Relaxed structures from a DFT study of these cases:
- solid Ga(PMe3)Cl3; molecular crystal, 2 formula units per primitive cell, hypothetical packing copied from the Al analogue
- gaseous Ga(PMe3)Cl3; 2 formula units per primitive cell, hypothetical packing copied from the Al analogue

They can include metastable forms, forms that only their symmetry keeps from distorting, and reference structures, such as a clean host or a free molecule. Many lattices were held, and may come from another functional.

The crystal (GaC3PH9Cl3), relaxed in rev-vdW-DF2 with the lattice free:
{"group": "P2_1/m", "cell": {"a": 6.395, "b": 10.204, "c": 7.588, "beta": 113.4}, "sites": [["C", "2e", 0.2249, 0.25, 0.9225], ["C", "4f", 0.2084, 0.607, 0.2088], ["Cl", "2e", 0.2521, 0.25, 0.4229], ["Cl", "4f", 0.2758, 0.5744, 0.7211], ["Ga", "2e", 0.0888, 0.75, 0.5693], ["H", "2e", 0.2284, 0.25, 0.0689], ["H", "4f", 0.1259, 0.5177, 0.2315], ["H", "4f", 0.2001, 0.6095, 0.0608], ["H", "4f", 0.3125, 0.162, 0.9028], ["H", "4f", 0.3878, 0.6069, 0.311], ["P", "2e", 0.0673, 0.75, 0.251]]}

A free molecule (3 C, 3 Cl, 1 Ga, 9 H and 1 P atoms), relaxed in rev-vdW-DF2:
17
pbc="F F F"
H 1.802 -1.493 -0.632
H 2.365 0.194 -0.498
H 1.506 -0.345 -1.984
H -1.335 2.016 -0.186
H 0.411 2.379 -0.22
H -0.408 1.796 -1.711
H -1.317 -0.933 -1.928
H -2.263 -0.77 -0.406
H -1.079 -2.094 -0.575
Cl 0.535 -2.324 2.561
Cl 1.694 1.154 2.837
Cl -1.904 0.404 2.908
C 1.566 -0.451 -0.89
C -0.369 1.713 -0.615
C -1.288 -1.046 -0.834
Ga 0.089 -0.21 2.272
P -0.004 0.009 -0.101
